Relaxed point defects in PdLi2Si3 (P63/mmc)

Each is one defect in a periodic cell, named by the atoms that it adds and removes. Nearby atoms may have rearranged, and its site needn't be the most stable one. Unless it was free, the lattice is the bulk crystal's, which may come from another functional.

One interstitial H atom (HLi4Pd2Si6), relaxed in r2SCAN with the lattice free:
13
Lattice="5.023 0.137 0 2.3924 -4.4188 0.0001 -0.0001 -0.0001 -7.945" pbc="T T T"
Pd 7.403 -4.277 -7.813
Li 4.993 -2.886 -7.291
Si 2.495 -2.857 -5.842
Si 1.304 -0.755 -5.842
Si 3.719 -0.736 -5.842
Li 4.993 -2.885 -4.393
Pd 7.403 -4.277 -3.871
Li 2.485 -1.437 -3.423
Si 3.725 -3.779 -1.869
Si 6.091 -3.52 -1.869
H 3.594 -2.078 -1.869
Si 5.133 -1.341 -1.869
Li 2.485 -1.437 -0.316
